Relaxed point defects in Pt4Zn5Mg3O16 (Cm)

Each is one defect in a periodic cell, named by the atoms that it adds and removes. Nearby atoms may have rearranged, and its site needn't be the most stable one. Unless it was free, the lattice is the bulk crystal's, which may come from another functional.

Zn in place of one Pt atom (Mg12O64Pt15Zn21, charge -1, atomic moments summing to 0.9 μB), loosely relaxed in r2SCAN:
112
Lattice="0 11.9642 0 -6.0818 5.9821 8.4915 6.1207 5.9821 8.4918" pbc="T T T"
Mg -0.026 4.519 0.042
O 0.056 1.631 2.009
O 0.01 10.3 2.026
Pt 1.519 3.02 2.121
O 0.076 4.421 2.074
O 0.002 7.603 2.085
Zn -1.53 3.059 2.179
Zn 0.048 5.896 3.374
Zn 0.008 12.069 3.359
O 1.628 3.038 4.126
O -1.636 8.949 4.122
O 1.639 8.926 4.116
O -1.666 3.028 4.19
Mg -2.985 13.454 4.235
Zn -3.041 4.474 4.259
Zn -3.081 7.479 4.325
Mg -3.003 10.496 4.27
Zn 3.002 10.474 4.334
O -1.633 11.955 4.259
O 1.651 11.957 4.287
Zn 2.992 13.45 4.322
O -1.61 5.99 4.399
O 1.691 5.993 4.364
Zn 0.011 8.957 5.223
Zn -0.037 14.977 5.206
Mg -1.49 11.966 6.246
O 3.06 4.62 6.336
O 3.057 7.351 6.336
O -3.047 10.595 6.326
Mg 1.531 11.959 6.278
O -3.049 13.318 6.317
O -3.005 4.637 6.384
O 0.028 4.625 6.439
Pt -1.51 5.978 6.404
Pt 1.57 5.984 6.384
O -3.003 7.334 6.391
O 0.023 7.34 6.438
O 0.016 10.535 6.438
O 3.089 10.609 6.405
Pt -4.538 11.959 6.377
Pt 4.582 11.962 6.415
O 3.088 13.316 6.396
O 0.023 13.384 6.443
Zn -3.04 8.988 7.404
Zn 3.15 8.951 7.446
Zn -3.025 14.933 7.363
Zn 3.07 14.969 7.396
O -4.716 5.966 8.381
O -1.394 5.979 8.435
O 1.446 5.969 8.423
O 4.768 5.981 8.386
Pt 0.02 10.447 8.436
O -4.654 11.961 8.412
O -1.341 11.962 8.366
O 1.362 11.966 8.366
O 4.697 11.979 8.446
Pt 0.015 13.474 8.436
Mg 0.035 7.423 8.495
Mg -6.076 13.401 8.49
Mg 0.026 16.499 8.486
O -4.689 8.973 8.563
O -1.364 8.971 8.563
O 1.406 8.973 8.562
O 4.761 8.961 8.559
O 1.401 14.948 8.564
O -4.692 14.953 8.554
O -1.368 14.951 8.562
O 4.737 14.958 8.564
Zn -3.034 11.944 9.441
Zn -3.042 17.956 9.442
Zn 3.049 11.904 9.454
Zn 3.066 18.016 9.478
O 0.013 10.323 10.517
O 0.028 13.616 10.529
O -3.029 7.627 10.623
O 0.007 7.582 10.574
Pt -1.506 8.949 10.615
Pt 1.558 8.943 10.607
O 2.987 10.339 10.608
O -3.016 13.603 10.647
O 3.061 13.623 10.615
Pt -4.547 14.924 10.608
Pt 4.595 14.931 10.611
Pt -1.505 14.971 10.614
Pt 1.552 14.981 10.612
O -3.033 16.283 10.614
O 0.016 16.326 10.575
O 3.082 16.296 10.641
O 3.021 7.586 10.665
O -3.008 10.328 10.652
Zn 0.038 11.93 11.923
Zn 0.036 17.968 11.896
O 1.644 8.942 12.602
O -1.619 8.953 12.616
O -1.614 14.974 12.615
O 1.658 14.987 12.611
Mg -2.989 10.489 12.771
O 1.722 11.942 12.779
O -1.619 11.964 12.766
Mg -2.982 13.441 12.78
O 1.696 17.945 12.849
O -1.609 17.942 12.889
Zn 0.018 14.967 13.738
Zn 0.02 20.923 13.716
Mg -1.47 11.976 14.765
Mg 1.559 11.962 14.786
O 0.042 10.542 14.931
O 0.047 13.384 14.928
O 0.042 16.59 14.936
O 0.045 19.304 14.924
Pt 0.043 22.415 16.931
Pt 0.041 13.486 16.953
